Relaxed structures: Pcca BiGaO3(010) on Cmc21 Zn2PN3(100)

1 cell of BiGaO3(010) on 2 of Zn2PN3(100), with [100] along [010]; the film is strained by +0.4% and −0.4% in the plane and +0.2% along its normal. The learned potential PET-MAD placed the film on the substrate, for up to three pairs of terminations. DFT then relaxed up to 6 Å on each side of the interface, with the rest of the substrate held and the rest of the film rigid, and the same atoms of each slab alone.

The interface (16 Bi, 16 Ga, 48 N, 48 O, 16 P and 32 Zn atoms), relaxed in r2SCAN+rVV10:
176
Lattice="0 5.4378 0 -9.8398 0 0 0 0 51.84" pbc="T T F"
N -7.852 1.644 6.781
N -2.932 1.644 6.781
N -5.393 3.795 6.782
N -0.473 3.795 6.782
Zn -9.748 1.952 6.867
Zn -4.828 1.952 6.867
Zn -7.286 3.486 6.87
Zn -2.366 3.486 6.87
P -7.446 0.882 8.132
P -2.526 0.882 8.132
P -4.986 4.558 8.132
P -0.066 4.558 8.132
N -5.73 0.652 8.15
N -0.81 0.652 8.15
N -8.19 4.788 8.152
N -3.27 4.788 8.152
N -7.843 1.648 9.51
N -2.923 1.648 9.51
N -5.383 3.79 9.509
N -0.463 3.79 9.509
Zn -9.835 1.855 9.733
Zn -4.915 1.855 9.733
Zn -7.375 3.583 9.732
Zn -2.455 3.583 9.732
Zn -7.383 0.866 11.282
Zn -2.463 0.866 11.282
Zn -4.925 4.571 11.282
Zn -0.005 4.571 11.282
N -5.39 1.066 11.486
N -0.47 1.066 11.486
N -7.85 4.371 11.486
N -2.93 4.371 11.486
P -4.982 1.851 12.83
P -0.062 1.851 12.83
N -8.201 2.075 12.83
N -3.281 2.075 12.83
N -5.741 3.363 12.83
N -0.821 3.363 12.83
P -7.442 3.587 12.83
P -2.522 3.587 12.83
N -5.39 1.066 14.174
N -0.47 1.066 14.174
N -7.85 4.371 14.174
N -2.93 4.371 14.174
Zn -7.38 0.866 14.364
Zn -2.46 0.866 14.364
Zn -4.92 4.572 14.364
Zn -0.001 4.572 14.364
Zn -4.92 1.853 15.951
Zn -0.001 1.853 15.951
Zn -7.38 3.584 15.951
Zn -2.46 3.584 15.951
N -7.85 1.653 16.141
N -2.93 1.653 16.141
N -5.39 3.785 16.141
N -0.47 3.785 16.141
N -5.741 0.644 17.485
N -0.821 0.644 17.485
P -7.442 0.868 17.485
P -2.522 0.868 17.485
P -4.982 4.57 17.485
P -0.062 4.57 17.485
N -8.201 4.794 17.485
N -3.281 4.794 17.485
N -7.86 1.658 18.829
N -2.927 1.653 18.832
N -5.41 3.781 18.823
N -0.455 3.784 18.836
Zn -4.915 1.861 19.02
Zn -7.401 3.589 19.015
Zn -2.44 3.581 18.985
Zn -0.014 1.845 19.06
Zn -7.402 0.897 20.602
Zn -2.43 0.855 20.598
Zn -4.94 4.603 20.557
N -2.967 4.368 20.723
Zn -0.005 4.564 20.657
N -0.44 1.037 20.849
N -5.408 1.096 20.791
N -7.844 4.392 20.798
N -0.864 3.342 22.021
P -2.494 3.567 22.038
N -3.271 2.058 22.138
P -4.974 1.855 22.16
P -0.093 1.885 22.2
N -8.199 2.104 22.197
N -5.745 3.381 22.173
P -7.469 3.627 22.152
N -2.95 4.386 23.367
Zn -4.834 4.695 23.412
N -5.355 1.099 23.521
N -7.852 4.439 23.505
Zn -7.258 0.863 23.55
N -0.501 1.246 23.608
Zn -2.381 0.805 23.658
Zn -9.393 0.122 24.789
Bi -7.093 3.317 25.328
Bi -2.069 3.533 25.293
O -7.889 1.197 25.7
O -2.276 0.223 25.761
O -3.975 3.003 25.892
O -8.982 4.098 26.014
O -6.062 4.639 26.824
Ga -7.063 0.673 27.311
O -1.227 2.581 27.319
Ga -2.025 0.927 27.432
Ga -4.801 3.342 27.459
Ga -9.67 3.761 27.687
O -6.025 2.036 28.023
O -0.973 5.104 28.301
O -8.072 5.25 28.644
O -3.211 1.643 28.682
O -8.786 2.601 28.808
O -3.994 4.332 28.792
Bi -2.372 3.445 29.887
Bi -4.601 0.73 30.027
Bi -9.515 0.802 30.021
Bi -7.232 3.473 29.982
O -7.809 1.591 31.142
O -3.95 2.649 31.145
O -8.843 4.322 31.164
O -2.915 5.358 31.164
O -0.961 2.125 31.822
O -5.877 4.841 31.825
Ga -6.944 0.759 32.544
Ga -2.024 0.762 32.546
Ga -9.735 3.484 32.547
Ga -4.815 3.481 32.547
O -5.879 2.119 33.272
O -0.96 4.842 33.27
O -2.894 1.594 33.944
O -3.922 4.322 33.927
O -7.837 5.359 33.926
O -8.873 2.654 33.952
Bi -9.453 0.756 35.122
Bi -4.532 0.757 35.12
Bi -7.228 3.485 35.123
Bi -2.309 3.484 35.126
O -7.809 1.591 36.297
O -3.95 2.649 36.3
O -8.843 4.322 36.319
O -2.915 5.358 36.319
O -0.961 2.125 36.977
O -5.877 4.841 36.979
Ga -6.944 0.759 37.699
Ga -2.024 0.762 37.7
Ga -9.735 3.484 37.702
Ga -4.815 3.481 37.701
O -5.879 2.119 38.427
O -0.96 4.842 38.424
O -2.894 1.594 39.098
O -8.873 2.654 39.106
O -3.922 4.322 39.081
O -7.837 5.359 39.081
Bi -9.417 0.752 40.28
Bi -4.49 0.768 40.278
Bi -7.192 3.464 40.273
Bi -2.265 3.498 40.272
O -7.786 1.586 41.49
O -3.871 2.66 41.474
O -8.784 4.306 41.487
O -2.866 5.374 41.498
O -1.055 2.327 42.047
O -5.974 4.633 42.042
Ga -6.943 0.598 42.796
Ga -2.02 0.922 42.803
Ga -4.821 3.427 42.876
Ga -9.74 3.532 42.881
O -5.549 1.741 43.414
O -0.631 5.215 43.425
O -7.657 0.069 44.371
O -2.739 1.458 44.373
O -9.185 2.669 44.367
O -4.263 4.293 44.358
Bi -9.453 0.76 45.063
Bi -4.536 0.763 45.058

The strained slab of Pcca BiGaO3(010) alone (16 Bi, 16 Ga and 48 O atoms), relaxed in r2SCAN+rVV10:
80
Lattice="0 5.4378 0 -9.8398 0 0 0 0 33.6" pbc="T T F"
Bi -7.22 3.609 6.876
Bi -2.292 3.595 6.881
O -2.558 0.068 7.564
O -7.482 1.699 7.562
O -4.092 2.91 7.559
O -9.018 4.29 7.561
O -1.277 2.616 8.513
O -6.197 4.589 8.502
Ga -6.939 0.831 9.05
Ga -2.019 0.934 9.055
Ga -4.813 3.432 9.132
Ga -9.731 3.772 9.14
O -5.798 2.043 9.884
O -0.878 5.161 9.89
O -7.909 0.039 10.421
O -2.984 1.719 10.434
O -8.88 2.77 10.427
O -3.957 4.434 10.415
Bi -7.261 3.608 11.642
Bi -2.349 3.595 11.643
Bi -9.482 0.9 11.657
Bi -4.567 0.861 11.657
O -2.91 0.04 12.841
O -7.804 1.71 12.819
O -3.945 2.769 12.822
O -8.838 4.442 12.841
O -0.956 2.244 13.499
O -5.872 4.96 13.502
Ga -6.939 0.879 14.222
Ga -2.019 0.882 14.223
Ga -9.73 3.604 14.225
Ga -4.811 3.601 14.224
O -5.875 2.239 14.949
O -0.955 4.962 14.947
O -7.832 0.041 15.604
O -2.889 1.714 15.621
O -8.868 2.774 15.629
O -3.918 4.441 15.604
Bi -9.448 0.875 16.799
Bi -4.527 0.877 16.797
Bi -7.223 3.604 16.8
Bi -2.304 3.604 16.803
O -2.91 0.04 17.996
O -7.804 1.71 17.974
O -3.945 2.769 17.977
O -8.838 4.442 17.996
O -0.956 2.244 18.654
O -5.872 4.96 18.657
Ga -6.939 0.879 19.376
Ga -2.019 0.882 19.378
Ga -9.73 3.604 19.379
Ga -4.811 3.601 19.379
O -5.875 2.239 20.104
O -0.955 4.962 20.102
O -7.832 0.041 20.758
O -2.889 1.714 20.776
O -8.868 2.774 20.784
O -3.918 4.441 20.759
Bi -7.187 3.584 21.95
Bi -2.26 3.618 21.949
Bi -9.412 0.872 21.957
Bi -4.486 0.887 21.955
O -2.862 0.056 23.175
O -7.781 1.706 23.167
O -3.867 2.78 23.152
O -8.78 4.425 23.165
O -1.05 2.447 23.725
O -5.97 4.753 23.719
Ga -6.938 0.718 24.473
Ga -2.016 1.042 24.48
Ga -4.816 3.546 24.553
Ga -9.736 3.652 24.558
O -5.544 1.861 25.092
O -0.627 5.335 25.102
O -7.653 0.189 26.048
O -9.18 2.789 26.044
O -4.258 4.413 26.036
O -2.734 1.578 26.05
Bi -9.448 0.88 26.74
Bi -4.531 0.883 26.735
